Relaxed structures: Fm-3m Pd(100) on Pnma SrGd2O4(001)

13 cells of Pd(100) on 3 of SrGd2O4(001), with [05-1] along [100]; the film is strained by +4.2% and +1.2% in the plane and −4.1% along its normal. The learned potential PET-MAD placed the film on the substrate, for up to three pairs of terminations. DFT then relaxed up to 6 Å on each side of the interface, with the rest of the substrate held and the rest of the film rigid, and the same atoms of each slab alone.

The strained slab of Fm-3m Pd(100) alone (Pd78), relaxed in r2SCAN+rVV10:
78
Lattice="0 10.0542 0 -10.3514 0 0 0 0 22.4" pbc="T T F"
Pd -2.007 0.449 6.591
Pd -8.382 1.221 6.595
Pd -4.398 1.991 6.593
Pd -0.419 2.77 6.593
Pd -6.788 3.541 6.593
Pd -2.807 4.316 6.594
Pd -9.176 5.09 6.592
Pd -5.195 5.862 6.593
Pd -1.213 6.634 6.593
Pd -7.584 7.406 6.592
Pd -3.601 8.178 6.592
Pd -9.97 8.952 6.593
Pd -5.992 9.726 6.592
Pd -4.002 0.058 8.429
Pd -0.019 0.832 8.429
Pd -6.391 1.606 8.429
Pd -2.41 2.379 8.43
Pd -8.779 3.154 8.429
Pd -4.798 3.926 8.429
Pd -0.817 4.7 8.431
Pd -7.187 5.474 8.431
Pd -3.206 6.247 8.432
Pd -9.576 7.02 8.432
Pd -5.594 7.793 8.431
Pd -1.614 8.567 8.43
Pd -7.983 9.338 8.431
Pd -2.012 0.444 10.276
Pd -8.382 1.218 10.275
Pd -4.401 1.99 10.276
Pd -0.42 2.764 10.276
Pd -6.79 3.537 10.276
Pd -2.809 4.311 10.277
Pd -9.178 5.084 10.277
Pd -5.197 5.858 10.277
Pd -1.217 6.631 10.277
Pd -7.587 7.405 10.278
Pd -3.605 8.179 10.278
Pd -9.976 8.952 10.277
Pd -5.994 9.725 10.276
Pd -4.003 0.057 12.126
Pd -0.022 0.83 12.126
Pd -6.392 1.603 12.126
Pd -2.411 2.377 12.126
Pd -8.781 3.15 12.126
Pd -4.8 3.924 12.126
Pd -0.818 4.697 12.126
Pd -7.188 5.47 12.126
Pd -3.207 6.244 12.126
Pd -9.577 7.017 12.126
Pd -5.596 7.791 12.126
Pd -1.614 8.564 12.126
Pd -7.984 9.337 12.126
Pd -2.012 0.444 13.972
Pd -8.382 1.218 13.972
Pd -4.401 1.991 13.972
Pd -0.42 2.764 13.972
Pd -6.79 3.538 13.972
Pd -2.809 4.311 13.972
Pd -9.179 5.085 13.972
Pd -5.197 5.858 13.972
Pd -1.216 6.631 13.972
Pd -7.586 7.405 13.972
Pd -3.605 8.178 13.972
Pd -9.975 8.952 13.972
Pd -5.994 9.725 13.972
Pd -4.003 0.057 15.809
Pd -0.021 0.831 15.809
Pd -6.391 1.604 15.809
Pd -2.41 2.377 15.809
Pd -8.78 3.151 15.809
Pd -4.799 3.924 15.809
Pd -0.818 4.698 15.809
Pd -7.188 5.471 15.809
Pd -3.206 6.245 15.809
Pd -9.576 7.018 15.809
Pd -5.595 7.791 15.809
Pd -1.614 8.565 15.809
Pd -7.984 9.338 15.809
